Relaxed structures: Pmn21 Cu2HgSiSe4(010) on I-42d CuGaSe2(101)

2 cells of Cu2HgSiSe4(010) on 3 of CuGaSe2(101), with [001] along [11-1]; the film is strained by +3.3% and −4.5% in the plane and +1.1% along its normal. The learned potential PET-MAD placed the film on the substrate, for up to three pairs of terminations. DFT then relaxed up to 6 Å on each side of the interface, with the rest of the substrate held and the rest of the film rigid, and the same atoms of each slab alone.

The strained slab of Pmn21 Cu2HgSiSe4(010) alone (32 Cu, 16 Hg, 64 Se and 16 Si atoms), relaxed in r2SCAN+rVV10:
128
Lattice="-2.7971 6.1885 0 -13.9858 -6.1885 0 0 0 38.4" pbc="T T F"
Se -16.267 -0.777 6.547
Se -13.03 0.671 6.548
Se -9.275 2.318 6.546
Se -6.037 3.767 6.548
Se -13.152 -3.367 7.194
Se -6.16 -0.271 7.196
Cu -15.38 -2.741 7.443
Cu -12.135 -1.287 7.446
Cu -8.389 0.354 7.441
Cu -5.141 1.808 7.444
Si -15.002 0.734 7.671
Si -8.009 3.829 7.671
Hg -8.72 -3.856 7.963
Se -9.854 -1.391 8.027
Hg -1.727 -0.762 7.963
Se -2.861 1.703 8.027
Hg -13.656 -2.24 9.756
Hg -6.663 0.855 9.757
Se -14.783 0.234 9.91
Se -7.79 3.329 9.91
Si -10.142 -0.741 10.194
Si -3.149 2.353 10.194
Se -11.091 1.345 10.4
Se -4.098 4.439 10.4
Cu -14.006 -6.048 11.175
Cu -10.558 -4.531 11.182
Cu -7.013 -2.954 11.175
Cu -3.565 -1.437 11.182
Se -11.385 -2.279 11.309
Se -8.164 -0.847 11.309
Se -4.393 0.815 11.309
Se -1.171 2.247 11.309
Se -16.28 -0.727 13.387
Se -13.053 0.701 13.391
Se -9.288 2.367 13.387
Se -6.061 3.795 13.391
Cu -15.429 -2.976 13.526
Cu -11.915 -1.425 13.52
Cu -8.436 0.119 13.526
Cu -4.922 1.669 13.52
Se -13.186 -3.281 14.36
Se -6.193 -0.187 14.36
Si -12.238 -5.38 14.538
Si -5.245 -2.286 14.538
Hg -8.774 -3.742 14.792
Se -9.884 -1.307 14.793
Hg -1.781 -0.648 14.792
Se -2.891 1.787 14.793
Hg -13.677 -2.193 16.761
Se -14.781 0.239 16.752
Hg -6.684 0.901 16.761
Se -7.788 3.333 16.752
Si -10.144 -0.742 17.005
Si -3.151 2.352 17.005
Se -11.088 1.357 17.192
Se -4.095 4.451 17.192
Cu -14.014 -6.061 18.023
Cu -10.536 -4.527 18.022
Cu -7.021 -2.966 18.023
Cu -3.543 -1.433 18.022
Se -11.385 -2.279 18.159
Se -8.164 -0.847 18.159
Se -4.393 0.815 18.159
Se -1.171 2.247 18.159
Se -16.28 -0.727 20.236
Se -13.053 0.701 20.241
Se -9.288 2.367 20.236
Se -6.061 3.795 20.241
Cu -15.429 -2.976 20.375
Cu -11.915 -1.425 20.369
Cu -8.436 0.119 20.375
Cu -4.922 1.669 20.369
Se -13.186 -3.281 21.209
Se -6.193 -0.187 21.209
Si -12.238 -5.38 21.388
Si -5.245 -2.286 21.388
Hg -8.774 -3.742 21.641
Se -9.884 -1.307 21.642
Hg -1.781 -0.648 21.641
Se -2.891 1.787 21.642
Hg -13.677 -2.193 23.611
Se -14.781 0.239 23.601
Hg -6.684 0.901 23.611
Se -7.788 3.333 23.601
Si -10.144 -0.742 23.855
Si -3.151 2.352 23.855
Se -11.088 1.357 24.041
Se -4.095 4.451 24.041
Cu -14.014 -6.061 24.872
Cu -10.536 -4.527 24.871
Cu -7.021 -2.966 24.872
Cu -3.543 -1.433 24.871
Se -11.385 -2.279 25.008
Se -8.164 -0.847 25.008
Se -4.393 0.815 25.008
Se -1.171 2.247 25.008
Se -16.28 -0.727 27.085
Se -13.053 0.701 27.09
Se -9.288 2.367 27.085
Se -6.061 3.795 27.09
Cu -15.429 -2.976 27.224
Cu -11.915 -1.425 27.219
Cu -8.436 0.119 27.224
Cu -4.922 1.669 27.219
Se -13.185 -3.292 28.007
Se -6.192 -0.198 28.007
Si -12.236 -5.38 28.193
Si -5.243 -2.286 28.193
Se -9.89 -1.298 28.491
Se -2.897 1.796 28.491
Hg -8.764 -3.764 28.647
Hg -1.771 -0.67 28.647
Se -14.761 0.169 30.361
Se -7.768 3.263 30.361
Hg -13.632 -2.298 30.458
Hg -6.639 0.796 30.458
Si -10.122 -0.795 30.734
Si -3.129 2.299 30.734
Cu -10.503 -4.282 30.959
Cu -7.243 -2.819 30.957
Cu -3.511 -1.187 30.959
Cu -0.25 0.275 30.957
Se -11.062 1.281 31.203
Se -4.069 4.375 31.203
Se -11.373 -2.316 31.856
Se -8.152 -0.874 31.859
Se -4.38 0.778 31.856
Se -1.159 2.22 31.859

The interface (62 Cu, 30 Ga, 16 Hg, 124 Se and 16 Si atoms), relaxed in r2SCAN+rVV10:
248
Lattice="-2.7971 6.1885 0 -13.9858 -6.1885 0 0 0 64.8" pbc="T T F"
Se -12.968 1.667 6.603
Se -7.374 1.667 6.603
Se -1.78 1.667 6.603
Cu -14.066 -5.806 7.293
Cu -11.269 0.382 7.293
Cu -5.675 0.382 7.293
Cu -14.308 -3.24 7.888
Cu -8.714 -3.24 7.888
Cu -5.917 2.949 7.888
Se -15.28 -0.962 8.186
Se -9.686 -0.962 8.186
Se -4.092 -0.962 8.186
Ga -13.901 1.01 8.694
Ga -8.307 1.01 8.694
Ga -2.712 1.01 8.694
Se -12.566 -3.348 9.439
Se -9.768 2.841 9.439
Se -4.174 2.84 9.439
Ga -11.184 -1.436 10.036
Ga -5.59 -1.436 10.036
Ga -2.793 4.752 10.036
Se -12.591 0.419 10.674
Se -6.996 0.419 10.674
Se -1.402 0.419 10.674
Cu -13.991 -3.923 11.278
Cu -11.194 2.265 11.278
Cu -5.6 2.265 11.278
Se -15.363 -2.063 11.901
Se -9.768 -2.063 11.901
Se -6.971 4.126 11.901
Cu -13.986 -0.2 12.525
Cu -8.392 -0.199 12.525
Cu -2.797 -0.199 12.525
Se -12.587 -4.535 13.129
Se -9.79 1.654 13.129
Se -4.196 1.654 13.129
Ga -11.189 -2.662 13.773
Ga -8.392 3.527 13.773
Ga -2.797 3.527 13.773
Se -12.609 -0.798 14.396
Se -7.015 -0.798 14.396
Se -4.217 5.39 14.396
Ga -13.986 -5.124 15.02
Ga -11.189 1.065 15.02
Ga -5.594 1.065 15.02
Se -9.79 -3.251 15.663
Se -6.993 2.938 15.663
Se -1.399 2.938 15.663
Cu -13.986 -1.397 16.268
Cu -8.392 -1.397 16.268
Cu -5.594 4.791 16.268
Se -15.363 0.466 16.891
Se -9.768 0.466 16.891
Se -4.174 0.466 16.891
Cu -11.189 -3.859 17.515
Cu -8.392 2.329 17.515
Cu -2.797 2.329 17.515
Se -12.587 -2.006 18.12
Se -6.993 -2.006 18.12
Se -4.196 4.183 18.12
Ga -11.189 -0.133 18.763
Ga -5.594 -0.133 18.763
Ga -2.797 6.055 18.763
Se -12.609 1.73 19.387
Se -7.014 1.73 19.387
Se -1.42 1.73 19.387
Ga -13.986 -2.595 20.01
Ga -8.392 -2.595 20.01
Ga -5.594 3.593 20.01
Se -15.384 -0.722 20.653
Se -9.79 -0.722 20.653
Se -4.196 -0.722 20.653
Cu -13.986 1.131 21.258
Cu -8.392 1.131 21.258
Cu -2.797 1.131 21.258
Se -12.566 -3.194 21.882
Se -9.768 2.994 21.882
Se -4.174 2.994 21.882
Cu -11.189 -1.331 22.505
Cu -5.594 -1.331 22.505
Cu -2.797 4.858 22.505
Se -12.587 0.523 23.11
Se -6.993 0.523 23.11
Se -1.399 0.523 23.11
Ga -13.986 -3.793 23.753
Ga -11.189 2.396 23.753
Ga -5.594 2.396 23.753
Se -15.406 -1.93 24.377
Se -9.812 -1.93 24.377
Se -7.014 4.259 24.377
Ga -13.986 -0.066 25
Ga -8.392 -0.066 25
Ga -2.797 -0.066 25
Se -12.549 -4.364 25.635
Se -4.185 1.795 25.64
Se -9.813 1.788 25.664
Cu -11.167 -2.491 26.309
Cu -8.404 3.647 26.265
Cu -2.782 3.644 26.273
Se -4.162 5.527 26.836
Se -7.011 -0.674 26.855
Se -12.572 -0.621 26.907
Cu -13.841 -5.109 27.506
Cu -5.475 1.062 27.534
Cu -11.128 1.206 27.623
Se -15.21 -3.168 27.98
Se -6.848 2.997 27.966
Se -9.79 -3.139 28.184
Ga -2.775 -1.224 28.732
Ga -14.026 -1.176 28.789
Ga -8.446 -1.164 28.769
Ga -3.135 2.572 29.263
Ga -8.751 2.669 29.302
Se -15.548 0.527 29.541
Se -4.23 0.522 29.502
Se -9.862 0.619 29.595
Ga -11.477 -3.674 29.845
Se -6.745 -1.613 30.348
Se -4.098 4.296 30.454
Se -12.57 -1.727 30.627
Se -11.49 -4.315 32.798
Se -8.348 -2.876 32.895
Se -4.554 -1.138 32.915
Se -1.402 0.398 32.944
Cu -12.704 -2.271 33.027
Se -4.497 2.905 33.644
Cu -9.214 -0.862 33.693
Cu -5.529 0.805 33.739
Se -11.484 -0.301 33.785
Cu -2.258 2.365 33.827
Si -12.372 1.835 34.071
Si -5.411 5.022 34.081
Hg -15.896 0.229 34.215
Se -14.694 -2.156 34.322
Se -7.789 0.899 34.344
Hg -8.891 3.385 34.281
Hg -3.951 1.786 36.121
Hg -10.912 -1.349 36.192
Se -9.858 -3.808 36.285
Se -2.821 -0.675 36.311
Si -14.44 -2.802 36.517
Si -7.46 0.284 36.528
Se -13.489 -4.899 36.651
Se -6.524 -1.815 36.724
Cu -10.602 2.49 37.518
Cu -7.067 4.063 37.526
Cu -3.554 5.613 37.523
Cu -14.08 0.952 37.554
Se -13.202 -1.274 37.655
Se -9.43 0.388 37.655
Se -6.209 1.82 37.655
Se -2.438 3.482 37.655
Se -11.534 -4.254 39.737
Se -8.307 -2.826 39.732
Se -4.541 -1.16 39.737
Se -1.314 0.268 39.732
Cu -12.673 -2.128 39.866
Cu -9.159 -0.578 39.871
Cu -5.68 0.966 39.866
Cu -2.166 2.517 39.871
Se -11.402 -0.272 40.705
Se -4.409 2.822 40.705
Si -12.349 1.827 40.884
Si -5.357 4.921 40.884
Se -14.704 -2.246 41.138
Hg -15.814 0.189 41.137
Se -7.711 0.848 41.138
Hg -8.821 3.283 41.137
Se -9.807 -3.792 43.097
Hg -10.911 -1.36 43.107
Se -2.814 -0.698 43.097
Hg -3.918 1.734 43.107
Si -14.444 -2.811 43.351
Si -7.451 0.283 43.351
Se -13.5 -4.91 43.538
Se -6.507 -1.816 43.538
Cu -14.052 0.974 44.367
Cu -10.573 2.508 44.368
Cu -7.059 4.068 44.367
Cu -3.581 5.602 44.368
Se -13.202 -1.274 44.504
Se -9.43 0.388 44.504
Se -6.209 1.82 44.504
Se -2.438 3.482 44.504
Se -11.534 -4.254 46.586
Se -8.307 -2.826 46.581
Se -4.541 -1.16 46.586
Se -1.314 0.268 46.581
Cu -12.673 -2.128 46.715
Cu -9.159 -0.578 46.721
Cu -5.68 0.966 46.715
Cu -2.166 2.517 46.721
Se -11.402 -0.272 47.554
Se -4.409 2.822 47.554
Si -12.349 1.827 47.733
Si -5.357 4.921 47.733
Se -14.704 -2.246 47.988
Hg -15.814 0.189 47.986
Se -7.711 0.848 47.988
Hg -8.821 3.283 47.986
Se -9.807 -3.792 49.947
Se -2.814 -0.698 49.947
Hg -10.911 -1.36 49.956
Hg -3.918 1.734 49.956
Si -14.444 -2.811 50.2
Si -7.451 0.283 50.2
Se -13.5 -4.91 50.387
Se -6.507 -1.816 50.387
Cu -14.052 0.974 51.217
Cu -10.573 2.508 51.218
Cu -7.059 4.068 51.217
Cu -3.581 5.602 51.218
Se -13.202 -1.274 51.353
Se -9.43 0.388 51.353
Se -6.209 1.82 51.353
Se -2.438 3.482 51.353
Se -11.534 -4.254 53.435
Se -8.307 -2.826 53.431
Se -4.541 -1.16 53.435
Se -1.314 0.268 53.431
Cu -12.673 -2.128 53.564
Cu -9.159 -0.578 53.57
Cu -5.68 0.966 53.564
Cu -2.166 2.517 53.57
Se -11.403 -0.261 54.353
Se -4.41 2.833 54.353
Si -12.351 1.827 54.538
Si -5.359 4.921 54.538
Se -14.698 -2.255 54.837
Se -7.705 0.839 54.837
Hg -15.824 0.211 54.992
Hg -8.831 3.305 54.992
Se -9.827 -3.722 56.706
Se -2.834 -0.628 56.706
Hg -10.956 -1.255 56.803
Hg -3.963 1.839 56.803
Si -14.466 -2.758 57.08
Si -7.473 0.336 57.08
Cu -14.084 0.728 57.305
Cu -10.352 2.36 57.303
Cu -7.091 3.823 57.305
Cu -3.359 5.454 57.303
Se -13.525 -4.834 57.549
Se -6.533 -1.74 57.549
Se -13.214 -1.237 58.202
Se -9.443 0.415 58.205
Se -6.222 1.857 58.202
Se -2.45 3.509 58.205
